Relaxed structures: Fd-3m PrMg2(110) on P4/mbm Mo3B2(201)

1 cell of PrMg2(110) on 1 of Mo3B2(201), with [1-10] along [010]; the film is strained by +0.1% and −2.2% in the plane and +0.9% along its normal. The learned potential PET-MAD placed the film on the substrate, for up to three pairs of terminations. DFT then relaxed up to 6 Å on each side of the interface, with the rest of the substrate held and the rest of the film rigid, and the same atoms of each slab alone.

The interface (24 B, 16 Mg, 36 Mo and 8 Pr atoms), relaxed in r2SCAN+rVV10:
84
Lattice="6.0104 0 0 0 8.6958 0 0 0 38.4" pbc="T T F"
B 2.283 2.284 6.845
B 0.72 6.631 6.845
Mo 1.154 0.248 7.094
Mo 1.85 4.597 7.093
Mo 0.029 2.68 7.273
Mo 2.972 7.031 7.271
B 3.685 3.175 7.475
B 5.325 7.523 7.477
Mo 3.976 0.858 7.633
Mo 5.038 5.202 7.634
B 0.651 4.301 8.958
B 2.353 8.648 8.961
Mo 1.946 2.305 9.131
Mo 1.058 6.653 9.131
Mo 0.004 0.41 9.362
Mo 3 4.758 9.363
Mo 4.966 2.908 9.724
Mo 4.051 7.253 9.724
B 3.686 0.885 9.883
B 5.328 5.232 9.883
B 0.66 2.007 11.086
B 2.345 6.355 11.086
Mo 1.03 4.338 11.258
Mo 1.976 8.684 11.257
Mo 3.004 2.477 11.586
Mo 0 6.823 11.586
Mo 4.972 0.611 11.912
Mo 4.043 4.959 11.912
B 5.334 2.932 12.066
B 3.682 7.28 12.066
B 2.329 4.074 13.26
B 0.677 8.422 13.26
Mo 1.038 2.046 13.413
Mo 1.967 6.394 13.413
Mo 0.001 4.538 13.735
Mo 3.004 0.185 13.754
Mo 4.043 2.661 14.067
Mo 4.967 7.021 14.066
B 5.338 0.651 14.24
B 3.673 5.005 14.23
B 0.676 6.141 15.428
B 2.324 1.778 15.457
Mo 1.972 4.104 15.589
Mo 1.039 8.459 15.611
Mo 5.998 2.263 15.927
Mo 3.013 6.632 15.933
Mo 4.064 0.383 16.22
Mo 4.939 4.715 16.177
B 3.653 2.717 16.379
B 5.342 7.092 16.369
B 0.668 3.838 17.581
Mo 2.004 1.822 17.737
Mo 0.978 6.163 17.664
B 2.332 8.177 17.749
Mo 5.99 0.029 18.143
Mo 3.028 4.401 18.08
Mo 4.867 2.475 18.277
Mo 4.188 6.811 18.282
B 5.326 4.749 18.445
B 3.685 0.383 18.551
Mg 1.076 3.951 19.838
Pr 1.709 7.286 20.43
Mg 3.075 1.765 20.554
Mg 0.009 1.477 20.785
Pr 4.302 4.826 21
Mg 4.553 8.095 22.263
Mg 1.474 3.708 22.573
Pr 1.577 0.546 23.866
Pr 4.512 2.569 23.87
Mg 0.021 5.991 23.897
Mg 3.011 6.008 23.954
Mg 1.538 3.785 25.464
Mg 4.542 8.135 25.459
Mg 0.041 1.624 27.007
Mg 3.039 1.631 27.006
Pr 1.534 7.034 27.017
Pr 4.54 4.86 27.077
Mg 4.543 8.198 28.541
Mg 1.538 3.781 28.64
Pr 4.539 2.713 30.017
Pr 1.541 0.583 30.07
Mg 0.028 6.031 30.088
Mg 3.036 6.035 30.092
Mg 4.54 8.324 31.562

The strained slab of Fd-3m PrMg2(110) alone (16 Mg and 8 Pr atoms), relaxed in r2SCAN+rVV10:
24
Lattice="6.0104 0 0 0 8.6958 0 0 0 25.6" pbc="T T F"
Mg 1.473 4.013 6.704
Mg 2.982 1.709 8.15
Mg 5.983 1.707 8.149
Pr 4.48 4.949 8.243
Pr 1.479 7.139 8.299
Mg 1.482 3.91 9.741
Mg 4.487 8.223 9.655
Pr 1.486 0.635 11.216
Pr 4.493 2.779 11.221
Mg 2.995 6.061 11.258
Mg 5.983 6.06 11.257
Mg 1.489 3.879 12.799
Mg 4.492 8.229 12.794
Mg 2.99 1.725 14.341
Mg 6.002 1.718 14.342
Pr 4.491 4.955 14.412
Pr 1.485 7.128 14.352
Mg 4.494 8.292 15.876
Mg 1.488 3.875 15.974
Pr 1.492 0.677 17.405
Pr 4.49 2.807 17.352
Mg 2.986 6.129 17.426
Mg 5.989 6.125 17.423
Mg 4.491 8.418 18.897

The interface (24 B, 16 Mg, 36 Mo and 8 Pr atoms), relaxed in r2SCAN+rVV10:
84
Lattice="6.0104 0 0 0 8.6958 0 0 0 38.4" pbc="T T F"
B 2.283 2.284 6.999
B 0.72 6.631 6.998
Mo 1.154 0.248 7.247
Mo 1.85 4.597 7.246
Mo 0.029 2.68 7.427
Mo 2.972 7.031 7.425
B 3.685 3.175 7.628
B 5.325 7.523 7.631
Mo 3.976 0.858 7.786
Mo 5.038 5.202 7.787
B 0.651 4.301 9.112
B 2.353 8.648 9.114
Mo 1.946 2.305 9.285
Mo 1.058 6.653 9.285
Mo 0.004 0.41 9.515
Mo 3 4.758 9.516
Mo 4.966 2.908 9.877
Mo 4.051 7.253 9.878
B 3.686 0.885 10.036
B 5.328 5.232 10.037
B 0.66 2.007 11.239
B 2.345 6.355 11.24
Mo 1.03 4.338 11.411
Mo 1.976 8.684 11.411
Mo 3.004 2.477 11.74
Mo 0 6.823 11.74
Mo 4.972 0.611 12.066
Mo 4.043 4.959 12.066
B 5.334 2.932 12.22
B 3.682 7.28 12.22
B 2.329 4.074 13.413
B 0.677 8.422 13.413
Mo 1.038 2.046 13.567
Mo 1.967 6.394 13.567
Mo 3.004 0.184 13.898
Mo 0.004 4.535 13.884
Mo 4.042 2.66 14.223
Mo 4.977 7.022 14.219
B 5.345 0.656 14.388
B 3.66 5.002 14.38
B 2.333 1.784 15.615
B 0.675 6.125 15.593
Mo 1.973 4.105 15.762
Mo 1.042 8.466 15.772
Mo 0.006 2.268 16.081
Mo 3.006 6.616 16.081
Mo 4.931 4.716 16.306
Mo 4.072 0.369 16.357
B 3.644 2.73 16.523
B 5.367 7.081 16.509
Mo 0.987 6.149 17.839
Mo 2.027 1.815 17.904
B 2.332 8.177 17.859
B 0.697 3.829 17.998
Mo 4.897 2.454 18.337
Mo 5.991 -0.001 18.35
Mo 2.973 4.375 18.382
Mo 4.171 6.772 18.374
B 5.279 4.722 18.472
B 3.707 0.375 18.656
Mg 0.643 2.104 20.54
Pr 2.11 7.616 20.574
Mg 3.538 2.1 20.654
Pr 5.253 5.228 20.933
Mg 5.141 8.598 22.037
Mg 2.195 4.266 22.192
Pr 5.176 3.068 23.74
Pr 2.122 1.061 23.756
Mg 0.662 6.476 23.802
Mg 3.647 6.475 23.777
Mg 2.153 4.276 25.282
Mg 5.145 8.62 25.283
Mg 0.644 2.105 26.847
Mg 3.65 2.109 26.847
Pr 5.153 5.393 26.861
Pr 2.139 7.52 26.856
Mg 2.144 4.26 28.399
Mg 5.151 8.648 28.397
Pr 2.15 1.066 29.938
Pr 5.143 3.149 29.936
Mg 0.64 6.45 29.957
Mg 3.644 6.455 29.956
Mg 5.153 0.053 31.434
Mg 2.141 4.159 31.438

The strained slab of Fd-3m PrMg2(110) alone (16 Mg and 8 Pr atoms), relaxed in r2SCAN+rVV10:
24
Lattice="6.0104 0 0 0 8.6958 0 0 0 24" pbc="T T F"
Mg 0.594 2.146 6.663
Mg 3.6 2.145 6.662
Pr 5.104 5.349 6.754
Pr 2.095 7.637 6.755
Mg 2.098 4.375 8.053
Mg 5.102 8.611 8.052
Pr 2.097 1.088 9.62
Pr 5.104 3.205 9.625
Mg 0.595 6.495 9.664
Mg 3.601 6.495 9.665
Mg 2.099 4.32 11.202
Mg 5.102 8.673 11.201
Mg 0.598 2.148 12.748
Mg 3.604 2.151 12.748
Pr 5.106 5.436 12.762
Pr 2.093 7.562 12.757
Mg 2.098 4.303 14.3
Mg 5.105 8.69 14.298
Pr 2.104 1.109 15.839
Pr 5.096 3.192 15.837
Mg 0.593 6.493 15.858
Mg 3.598 6.498 15.857
Mg 5.107 0.095 17.335
Mg 2.095 4.201 17.339

The interface (24 B, 16 Mg, 36 Mo and 8 Pr atoms), relaxed in r2SCAN+rVV10:
84
Lattice="6.0104 0 0 0 8.6958 0 0 0 38.4" pbc="T T F"
B 2.283 2.284 7.51
B 0.72 6.631 7.51
Mo 1.154 0.248 7.759
Mo 1.85 4.597 7.758
Mo 0.029 2.68 7.938
Mo 2.972 7.031 7.936
B 3.685 3.175 8.14
B 5.325 7.523 8.142
Mo 3.976 0.858 8.298
Mo 5.038 5.202 8.299
B 0.651 4.301 9.623
B 2.353 8.648 9.626
Mo 1.946 2.305 9.796
Mo 1.058 6.653 9.796
Mo 0.004 0.41 10.027
Mo 3 4.758 10.028
Mo 4.966 2.908 10.389
Mo 4.051 7.253 10.389
B 3.686 0.885 10.547
B 5.328 5.232 10.549
B 0.66 2.007 11.751
B 2.345 6.355 11.751
Mo 1.03 4.338 11.923
Mo 1.976 8.684 11.922
Mo 3.004 2.477 12.251
Mo 0 6.823 12.251
Mo 4.972 0.611 12.577
Mo 4.043 4.959 12.577
B 5.334 2.932 12.731
B 3.682 7.28 12.731
B 2.329 4.074 13.925
B 0.677 8.422 13.925
Mo 1.038 2.046 14.078
Mo 1.967 6.394 14.078
Mo 3.008 0.19 14.402
Mo 0.003 4.538 14.415
Mo 4.04 2.678 14.731
Mo 4.965 7.011 14.733
B 5.343 0.66 14.897
B 3.672 5.006 14.902
B 2.33 1.8 16.094
B 0.679 6.13 16.129
Mo 1.972 4.126 16.281
Mo 1.05 8.454 16.254
Mo 6.009 2.284 16.583
Mo 3.013 6.609 16.615
Mo 4.071 0.379 16.85
Mo 4.948 4.727 16.873
B 3.649 2.742 17.019
B 5.364 7.072 17.028
B 0.655 3.844 18.349
B 2.396 8.201 18.279
Mo 2.022 1.837 18.36
Mo 0.981 6.199 18.449
Mo 0.067 0.029 18.722
Mo 4.812 2.442 18.88
Mo 2.974 4.365 18.898
Mo 4.174 6.797 18.919
B 3.785 0.411 19.179
B 5.295 4.723 19.158
Mg 0.711 3.013 20.593
Mg 2.248 8.121 20.586
Mg 4.617 5.405 21.452
Mg 1.69 5.501 21.555
Pr 5.453 8.691 21.639
Pr 3.391 2.309 21.78
Mg 0.166 3.351 23.38
Mg 2.88 7.621 23.379
Mg 1.54 1.141 24.825
Pr 3.11 4.478 24.809
Pr 5.986 6.479 24.754
Mg 4.553 1.118 24.887
Mg 0.039 3.312 26.376
Mg 3.042 7.659 26.371
Mg 1.543 5.483 27.892
Mg 4.548 5.487 27.893
Pr 0.036 0.009 27.981
Pr 3.04 2.266 27.985
Mg 0.04 3.372 29.515
Mg 3.046 7.591 29.52
Pr 3.039 4.362 30.824
Pr 0.042 6.6 30.829
Mg 1.538 1.132 30.908
Mg 4.545 1.139 30.903

The strained slab of Fd-3m PrMg2(110) alone (16 Mg and 8 Pr atoms), relaxed in r2SCAN+rVV10:
24
Lattice="6.0104 0 0 0 8.6958 0 0 0 24" pbc="T T F"
Mg 0.056 3.087 6.658
Mg 3.058 7.936 6.658
Mg 1.557 5.511 8.052
Mg 4.562 5.511 8.053
Pr 0.053 0.062 8.321
Pr 3.061 2.264 8.324
Mg 0.055 3.348 9.718
Mg 3.06 7.674 9.717
Pr 3.06 4.515 11.222
Pr 0.056 6.504 11.227
Mg 1.557 1.162 11.302
Mg 4.562 1.162 11.303
Mg 0.056 3.335 12.809
Mg 3.06 7.681 12.804
Mg 1.561 5.506 14.325
Mg 4.565 5.51 14.326
Pr 0.053 0.032 14.415
Pr 3.058 2.289 14.418
Mg 0.057 3.395 15.948
Mg 3.064 7.614 15.953
Mg 1.555 1.155 17.341
Mg 4.562 1.162 17.337
Pr 3.057 4.385 17.258
Pr 0.06 6.622 17.262
